Relaxed surfaces of SnAl4O7 (C2/c)

Miller indices refer to the conventional cell with roughly a = 13.0 Å, b = 9.0 Å, c = 5.5 Å, beta = 106.5°. A slab's termination, or an adsorbate's site, needn't be the most stable one. Unless it was free, the lattice is the bulk crystal's, which may come from another functional.

A (110) slab (16 Al, 28 O and 4 Sn atoms), relaxed in r2SCAN+rVV10:
48
Lattice="5.5117 0 0 1.6897 7.6941 0 0 0 27.8945" pbc="T T F"
O 5.348 6.762 7.116
O 3.26 2.952 7.816
Al 6.835 7.106 7.772
Sn 1.514 3.87 7.871
O 2.61 6.024 7.993
Al 4.263 6.467 8.44
O 5.244 0.916 8.629
Al 3.682 1.799 9.003
O 2.475 0.458 9.19
O 5.053 5.357 9.5
Al 0.979 1.128 9.913
O 1.367 2.837 10.051
O 4.137 2.562 10.516
Al 4.503 4.274 10.717
O 0.576 0.167 11.273
O 2.91 4.918 11.281
Al 1.736 3.623 11.588
O 5.671 4.321 12.084
Al 2.803 6.477 12.155
Sn 4.045 1.119 12.558
O 2.252 2.66 12.936
O 4.375 6.692 12.878
Al 5.571 5.528 13.405
O 1.685 6.174 13.487
O 5.516 1.52 14.407
Al 1.63 2.166 14.489
O 2.826 1.002 15.016
O 4.949 5.034 14.958
Sn 3.156 6.575 15.337
Al 4.399 1.217 15.739
O 1.53 3.373 15.81
Al 5.465 4.071 16.307
O 4.291 2.776 16.614
O 6.626 7.527 16.622
Al 2.698 3.421 17.178
O 3.064 5.132 17.378
O 5.834 4.857 17.843
Al 6.222 6.566 17.981
O 2.148 2.338 18.394
O 4.727 7.237 18.705
Al 3.519 5.895 18.892
O 1.958 6.778 19.265
Al 2.939 1.227 19.454
O 4.592 1.67 19.901
Sn 5.688 3.824 20.023
Al 0.366 0.588 20.123
O 3.941 4.743 20.078
O 1.854 0.932 20.779

A (100) slab (24 Al, 42 O and 6 Sn atoms), relaxed in r2SCAN+rVV10 with the first 28 atoms held:
72
Lattice="5.5117 0 0 0 9.0467 0 0 0 31.5248" pbc="T T F"
O 0.162 4.054 11.937
O 2.918 4.993 11.937
O 1.528 0.47 13.364
O 4.283 8.577 13.364
Al 0.049 3.756 13.703
Al 2.805 5.291 13.703
Al 5.462 0.564 14.229
O 4.947 2.214 14.206
O 2.191 6.833 14.206
Al 2.707 8.483 14.229
O 1.665 4.087 14.293
O 4.421 4.96 14.293
O 3.068 0.176 15.762
Sn 3.068 2.706 15.762
Sn 0.312 6.341 15.762
O 0.312 8.871 15.762
O 4.47 4.087 17.232
O 1.714 4.96 17.232
Al 0.673 0.564 17.296
O 1.188 2.214 17.319
O 3.944 6.833 17.319
Al 3.429 8.483 17.296
Al 0.575 3.756 17.822
Al 3.33 5.291 17.822
O 4.608 0.47 18.161
O 1.852 8.577 18.161
O 0.461 4.054 19.588
O 3.217 4.993 19.588
O 1.743 4.108 7.342
O 4.499 4.939 7.342
Al 0.197 3.959 8.093
Al 2.953 5.088 8.093
Sn 2.911 2.152 8.381
Sn 0.156 6.895 8.381
O 5.156 2.376 8.557
O 2.4 6.671 8.557
O 4.043 0.027 8.77
O 1.287 9.02 8.77
Al 5.449 0.861 9.32
Al 2.694 8.186 9.32
O 3.257 4.266 9.663
O 0.501 4.781 9.663
O 2.003 2.271 10.761
O 4.759 6.775 10.761
Al 1.737 4.068 10.889
Al 4.493 4.979 10.889
O 5.46 0.495 11.083
O 2.705 8.552 11.083
Al 1.618 0.814 11.618
Al 4.374 8.233 11.618
Al 4.517 0.814 19.907
Al 1.761 8.233 19.907
O 0.675 0.495 20.442
O 3.431 8.552 20.442
Al 4.398 4.068 20.636
Al 1.642 4.979 20.636
O 4.132 2.271 20.764
O 1.376 6.775 20.764
O 2.879 4.266 21.862
O 0.123 4.781 21.862
Al 0.686 0.861 22.205
Al 3.441 8.186 22.205
O 2.092 0.027 22.755
O 4.848 9.02 22.755
O 0.979 2.376 22.967
O 3.735 6.671 22.967
Sn 3.224 2.152 23.144
Sn 0.468 6.895 23.144
Al 0.427 3.959 23.431
Al 3.183 5.088 23.431
O 4.392 4.108 24.182
O 1.636 4.939 24.182
